Relaxed structures from a DFT study of the reaction Si2H6(g) + Cl* → SiH3* + SiH3Cl(g) (exchange with a surface group; the two bonds swap partners) at a surface Ge atom next to Si on Cl-covered Si(001)-2×1

They can include metastable forms and reference structures, such as a clean host or a free molecule. Learned potentials proposed many of the starting structures, and made any amorphous part.

A slab (Cl16GeH38Si113), relaxed in r2SCAN+rVV10 with the first 64 atoms held:
168
Lattice="15.3748 0 0 0 15.3748 0 0 0 27.5" pbc="T T F"
H 1.922 0.789 6
H 5.766 0.789 6
H 9.609 0.789 6
H 13.453 0.789 6
H 1.922 3.055 6
H 5.766 3.055 6
H 9.609 3.055 6
H 13.453 3.055 6
H 1.922 4.633 6
H 5.766 4.633 6
H 9.609 4.633 6
H 13.453 4.633 6
H 1.922 6.899 6
H 5.766 6.899 6
H 9.609 6.899 6
H 13.453 6.899 6
H 1.922 8.476 6
H 5.766 8.476 6
H 9.609 8.476 6
H 13.453 8.476 6
H 1.922 10.742 6
H 5.766 10.742 6
H 9.609 10.742 6
H 13.453 10.742 6
H 1.922 12.32 6
H 5.766 12.32 6
H 9.609 12.32 6
H 13.453 12.32 6
H 1.922 14.586 6
H 5.766 14.586 6
H 9.609 14.586 6
H 13.453 14.586 6
Si 1.922 1.922 6.968
Si 5.766 1.922 6.968
Si 9.609 1.922 6.968
Si 13.453 1.922 6.968
Si 1.922 5.766 6.968
Si 5.766 5.766 6.968
Si 9.609 5.766 6.968
Si 13.453 5.766 6.968
Si 1.922 9.609 6.968
Si 5.766 9.609 6.968
Si 9.609 9.609 6.968
Si 13.453 9.609 6.968
Si 1.922 13.453 6.968
Si 5.766 13.453 6.968
Si 9.609 13.453 6.968
Si 13.453 13.453 6.968
Si 0 1.922 8.327
Si 3.844 1.922 8.327
Si 7.687 1.922 8.327
Si 11.531 1.922 8.327
Si 0 5.766 8.327
Si 3.844 5.766 8.327
Si 7.687 5.766 8.327
Si 11.531 5.766 8.327
Si 0 9.609 8.327
Si 3.844 9.609 8.327
Si 7.687 9.609 8.327
Si 11.531 9.609 8.327
Si 0 13.453 8.327
Si 3.844 13.453 8.327
Si 7.687 13.453 8.327
Si 11.531 13.453 8.327
Si 3.874 0 9.684
Si 7.657 0 9.685
Si 11.562 0 9.684
Si 15.344 0 9.684
Si 3.873 3.843 9.683
Si 7.657 3.844 9.684
Si 11.563 3.843 9.683
Si 15.345 3.843 9.683
Si 3.874 7.687 9.685
Si 7.657 7.687 9.685
Si 11.559 7.687 9.686
Si 15.344 7.687 9.684
Si 3.873 11.532 9.683
Si 7.658 11.531 9.684
Si 11.563 11.532 9.683
Si 15.345 11.532 9.683
Si 1.922 0 10.964
Si 9.61 0 10.964
Si 1.922 3.844 10.964
Si 9.611 3.842 10.963
Si 1.921 7.687 10.965
Si 9.606 7.687 10.969
Si 1.922 11.531 10.965
Si 9.612 11.533 10.963
Si 5.765 0 11.119
Si 13.453 0 11.119
Si 5.764 3.841 11.116
Si 13.454 3.842 11.117
Si 5.766 7.687 11.121
Si 13.452 7.687 11.12
Si 5.764 11.534 11.117
Si 13.455 11.533 11.117
Si 1.922 1.922 12.287
Si 9.61 1.921 12.288
Si 1.92 5.765 12.287
Si 9.607 5.761 12.288
Si 1.921 9.609 12.287
Si 9.608 9.613 12.288
Si 1.922 13.453 12.287
Si 9.61 13.453 12.288
Si 5.765 1.921 12.517
Si 13.453 1.922 12.517
Si 5.759 5.761 12.513
Si 13.454 5.762 12.514
Si 5.759 9.614 12.513
Si 13.455 9.612 12.514
Si 5.765 13.454 12.517
Si 13.454 13.453 12.516
Si 0.093 1.922 13.768
Si 3.75 1.922 13.769
Si 7.78 1.916 13.767
Si 11.439 1.922 13.77
Si 7.772 5.728 13.759
Si 0.092 5.764 13.769
Si 3.748 5.765 13.77
Si 11.44 5.758 13.766
Si 0.092 9.61 13.769
Si 3.749 9.61 13.769
Si 7.773 9.648 13.758
Si 11.442 9.616 13.767
Si 0.093 13.453 13.768
Si 3.75 13.453 13.769
Si 7.78 13.458 13.769
Si 11.439 13.454 13.768
Si 0.712 0 14.981
Si 3.131 0 14.982
Si 8.401 0 14.982
Si 10.82 0 14.982
Si 0.711 3.843 14.983
Si 3.13 3.843 14.983
Si 8.398 3.827 14.989
Si 10.818 3.841 14.988
Si 0.713 7.687 14.981
Si 3.131 7.687 14.983
Ge 8.412 7.688 14.979
Si 10.874 7.686 14.986
Si 0.712 11.531 14.983
Si 3.131 11.532 14.983
Si 8.401 11.546 14.991
Si 10.82 11.535 14.986
Cl 0.007 -0.001 16.915
Cl 3.836 0.001 16.916
Cl 7.696 -0.001 16.915
Cl 11.523 0 16.917
Cl 0.004 3.843 16.916
Cl 3.834 3.844 16.917
Cl 7.693 3.837 16.92
Cl 11.52 3.85 16.922
Cl 0.018 7.686 16.918
Cl 3.827 7.688 16.917
Cl 11.615 7.681 16.903
Cl 0.007 11.53 16.917
Cl 3.836 11.532 16.916
Cl 7.702 11.531 16.924
Cl 11.528 11.531 16.918
Cl 7.634 7.695 17.002
H 9.467 5.801 18.89
H 9.837 9.523 18.899
Si 10.024 6.539 20.05
H 11.508 6.454 19.997
Si 9.34 8.776 20.08
H 7.858 8.867 20.117
H 9.567 5.874 21.298
H 9.877 9.425 21.305

A slab (Cl16GeH38Si113), relaxed in r2SCAN+rVV10 with the first 64 atoms held:
168
Lattice="15.3748 0 0 0 15.3748 0 0 0 27.5" pbc="T T F"
H 1.922 0.789 6
H 5.766 0.789 6
H 9.609 0.789 6
H 13.453 0.789 6
H 1.922 3.055 6
H 5.766 3.055 6
H 9.609 3.055 6
H 13.453 3.055 6
H 1.922 4.633 6
H 5.766 4.633 6
H 9.609 4.633 6
H 13.453 4.633 6
H 1.922 6.899 6
H 5.766 6.899 6
H 9.609 6.899 6
H 13.453 6.899 6
H 1.922 8.476 6
H 5.766 8.476 6
H 9.609 8.476 6
H 13.453 8.476 6
H 1.922 10.742 6
H 5.766 10.742 6
H 9.609 10.742 6
H 13.453 10.742 6
H 1.922 12.32 6
H 5.766 12.32 6
H 9.609 12.32 6
H 13.453 12.32 6
H 1.922 14.586 6
H 5.766 14.586 6
H 9.609 14.586 6
H 13.453 14.586 6
Si 1.922 1.922 6.968
Si 5.766 1.922 6.968
Si 9.609 1.922 6.968
Si 13.453 1.922 6.968
Si 1.922 5.766 6.968
Si 5.766 5.766 6.968
Si 9.609 5.766 6.968
Si 13.453 5.766 6.968
Si 1.922 9.609 6.968
Si 5.766 9.609 6.968
Si 9.609 9.609 6.968
Si 13.453 9.609 6.968
Si 1.922 13.453 6.968
Si 5.766 13.453 6.968
Si 9.609 13.453 6.968
Si 13.453 13.453 6.968
Si 0 1.922 8.327
Si 3.844 1.922 8.327
Si 7.687 1.922 8.327
Si 11.531 1.922 8.327
Si 0 5.766 8.327
Si 3.844 5.766 8.327
Si 7.687 5.766 8.327
Si 11.531 5.766 8.327
Si 0 9.609 8.327
Si 3.844 9.609 8.327
Si 7.687 9.609 8.327
Si 11.531 9.609 8.327
Si 0 13.453 8.327
Si 3.844 13.453 8.327
Si 7.687 13.453 8.327
Si 11.531 13.453 8.327
Si 3.874 0 9.684
Si 7.657 0 9.684
Si 11.563 0 9.683
Si 15.345 0 9.684
Si 3.873 3.843 9.682
Si 7.658 3.844 9.685
Si 11.563 3.843 9.683
Si 15.345 3.843 9.684
Si 3.874 7.687 9.685
Si 7.657 7.687 9.685
Si 11.559 7.687 9.687
Si 15.343 7.687 9.685
Si 3.873 11.532 9.683
Si 7.658 11.531 9.685
Si 11.563 11.532 9.683
Si 15.345 11.531 9.684
Si 1.922 0 10.965
Si 9.611 -0.001 10.962
Si 1.922 3.844 10.964
Si 9.612 3.843 10.964
Si 1.921 7.687 10.965
Si 9.607 7.687 10.97
Si 1.922 11.531 10.965
Si 9.612 11.532 10.964
Si 5.764 -0.001 11.118
Si 13.454 0 11.12
Si 5.763 3.841 11.115
Si 13.454 3.842 11.118
Si 5.766 7.688 11.12
Si 13.451 7.687 11.121
Si 5.763 11.534 11.116
Si 13.454 11.532 11.118
Si 1.923 1.922 12.288
Si 9.613 1.92 12.283
Si 1.921 5.765 12.287
Si 9.609 5.762 12.291
Si 1.921 9.609 12.287
Si 9.609 9.613 12.29
Si 1.922 13.453 12.288
Si 9.61 13.454 12.287
Si 5.764 1.92 12.514
Si 13.454 1.922 12.517
Si 5.757 5.761 12.512
Si 13.454 5.762 12.516
Si 5.758 9.614 12.512
Si 13.454 9.612 12.516
Si 5.764 13.454 12.517
Si 13.454 13.453 12.517
Si 0.094 1.922 13.769
Si 3.751 1.923 13.77
Si 7.781 1.913 13.759
Si 11.439 1.921 13.768
Si 7.769 5.729 13.758
Si 0.093 5.764 13.769
Si 3.748 5.765 13.769
Si 11.441 5.76 13.772
Si 0.092 9.61 13.768
Si 3.748 9.61 13.77
Si 7.771 9.648 13.757
Si 11.442 9.614 13.772
Si 0.093 13.453 13.768
Si 3.751 13.453 13.77
Si 7.78 13.459 13.766
Si 11.439 13.453 13.769
Si 0.713 0 14.982
Si 3.132 0.001 14.983
Si 8.4 0.001 14.981
Si 10.819 0 14.982
Si 0.713 3.843 14.984
Si 3.133 3.844 14.986
Si 8.397 3.824 14.978
Si 10.816 3.839 14.986
Si 0.712 7.687 14.981
Si 3.131 7.687 14.984
Ge 8.41 7.689 14.976
Si 10.869 7.687 14.996
Si 0.711 11.531 14.982
Si 3.131 11.532 14.984
Si 8.398 11.547 14.988
Si 10.818 11.535 14.987
Cl 0.008 0 16.916
Cl 3.835 0.006 16.918
Cl 7.695 0.005 16.914
Cl 11.522 0.002 16.916
Cl 0.006 3.843 16.917
Cl 7.675 3.809 16.904
Cl 11.511 3.839 16.923
Cl 3.841 3.851 16.918
Cl 0.011 7.687 16.917
Cl 3.83 7.682 16.918
Cl 11.561 7.685 16.929
Cl 0.005 11.531 16.916
Cl 3.833 11.531 16.918
Cl 7.694 11.54 16.919
Cl 11.52 11.533 16.921
Cl 7.649 7.702 17.005
H 5.802 5.916 18.866
H 9.549 5.598 18.962
H 6.503 3.834 19.856
Si 6.537 5.313 20.006
Si 8.747 6.073 20.117
H 8.783 7.557 20.151
H 5.83 5.666 21.265
H 9.369 5.561 21.366

A slab (Cl15GeH35Si112), relaxed in r2SCAN+rVV10 with the first 64 atoms held:
163
Lattice="15.3748 0 0 0 15.3748 0 0 0 27.5" pbc="T T F"
H 1.922 0.789 6
H 5.766 0.789 6
H 9.609 0.789 6
H 13.453 0.789 6
H 1.922 3.055 6
H 5.766 3.055 6
H 9.609 3.055 6
H 13.453 3.055 6
H 1.922 4.633 6
H 5.766 4.633 6
H 9.609 4.633 6
H 13.453 4.633 6
H 1.922 6.899 6
H 5.766 6.899 6
H 9.609 6.899 6
H 13.453 6.899 6
H 1.922 8.476 6
H 5.766 8.476 6
H 9.609 8.476 6
H 13.453 8.476 6
H 1.922 10.742 6
H 5.766 10.742 6
H 9.609 10.742 6
H 13.453 10.742 6
H 1.922 12.32 6
H 5.766 12.32 6
H 9.609 12.32 6
H 13.453 12.32 6
H 1.922 14.586 6
H 5.766 14.586 6
H 9.609 14.586 6
H 13.453 14.586 6
Si 1.922 1.922 6.968
Si 5.766 1.922 6.968
Si 9.609 1.922 6.968
Si 13.453 1.922 6.968
Si 1.922 5.766 6.968
Si 5.766 5.766 6.968
Si 9.609 5.766 6.968
Si 13.453 5.766 6.968
Si 1.922 9.609 6.968
Si 5.766 9.609 6.968
Si 9.609 9.609 6.968
Si 13.453 9.609 6.968
Si 1.922 13.453 6.968
Si 5.766 13.453 6.968
Si 9.609 13.453 6.968
Si 13.453 13.453 6.968
Si 0 1.922 8.327
Si 3.844 1.922 8.327
Si 7.687 1.922 8.327
Si 11.531 1.922 8.327
Si 0 5.766 8.327
Si 3.844 5.766 8.327
Si 7.687 5.766 8.327
Si 11.531 5.766 8.327
Si 0 9.609 8.327
Si 3.844 9.609 8.327
Si 7.687 9.609 8.327
Si 11.531 9.609 8.327
Si 0 13.453 8.327
Si 3.844 13.453 8.327
Si 7.687 13.453 8.327
Si 11.531 13.453 8.327
Si 3.872 0 9.682
Si 7.657 0 9.684
Si 11.563 0 9.682
Si 15.344 0 9.684
Si 3.877 3.845 9.685
Si 7.658 3.843 9.684
Si 11.563 3.843 9.682
Si 15.346 3.843 9.683
Si 3.876 7.688 9.686
Si 7.657 7.687 9.685
Si 11.557 7.688 9.686
Si 15.342 7.687 9.684
Si 3.877 11.53 9.686
Si 7.657 11.531 9.684
Si 11.56 11.531 9.684
Si 15.344 11.532 9.682
Si 1.921 0.001 10.964
Si 9.612 0 10.961
Si 1.923 3.845 10.964
Si 9.612 3.844 10.961
Si 1.921 7.688 10.963
Si 9.606 7.688 10.971
Si 1.922 11.533 10.963
Si 9.607 11.528 10.966
Si 5.763 0 11.116
Si 13.452 0 11.119
Si 5.769 3.847 11.122
Si 13.454 3.842 11.115
Si 5.767 7.688 11.124
Si 13.45 7.688 11.119
Si 5.769 11.527 11.124
Si 13.453 11.533 11.115
Si 1.922 1.923 12.286
Si 9.612 1.921 12.281
Si 1.921 5.766 12.287
Si 9.605 5.761 12.286
Si 1.918 9.611 12.285
Si 9.595 9.611 12.295
Si 1.921 13.454 12.286
Si 9.611 13.454 12.283
Si 5.762 1.921 12.512
Si 13.451 1.923 12.516
Si 5.774 5.769 12.526
Si 13.45 5.761 12.511
Si 5.775 9.605 12.53
Si 13.449 9.613 12.51
Si 5.763 13.453 12.513
Si 13.451 13.453 12.515
Si 0.091 1.922 13.766
Si 3.75 1.923 13.769
Si 7.78 1.912 13.755
Si 11.437 1.924 13.769
Si 0.088 5.764 13.764
Si 3.752 5.766 13.768
Si 7.792 5.769 13.777
Si 11.436 5.759 13.76
Si 0.087 9.611 13.764
Si 3.749 9.612 13.762
Si 7.785 9.599 13.8
Si 11.434 9.618 13.758
Si 0.091 13.453 13.767
Si 3.75 13.453 13.768
Si 7.78 13.459 13.759
Si 11.437 13.453 13.768
Si 0.711 0 14.98
Si 3.13 0 14.98
Si 8.4 0 14.975
Si 10.819 0.001 14.979
Si 0.708 3.844 14.979
Si 3.127 3.846 14.981
Si 8.388 3.832 14.961
Si 10.807 3.844 14.982
Si 0.703 7.688 14.975
Si 3.118 7.691 14.968
Si 10.848 7.69 14.966
Si 0.708 11.531 14.98
Si 3.128 11.531 14.98
Si 8.392 11.542 14.973
Si 10.812 11.533 14.982
Ge 8.397 7.675 15.113
Cl 0.007 0.002 16.915
Cl 3.833 -0.001 16.915
Cl 7.694 0.004 16.91
Cl 11.52 0.003 16.915
Cl -0.001 3.843 16.912
Cl 7.644 3.823 16.888
Cl 3.823 3.854 16.92
Cl 11.49 3.855 16.926
Cl 0.031 7.686 16.92
Cl 3.792 7.712 16.917
Cl 11.669 7.707 16.864
Cl 0.006 11.532 16.915
Cl 3.829 11.526 16.917
Cl 11.503 11.53 16.922
Cl 7.672 11.568 16.907
Si 7.955 7.513 17.454
H 6.55 7.119 17.693
H 8.883 6.478 17.96
H 8.258 8.822 18.076
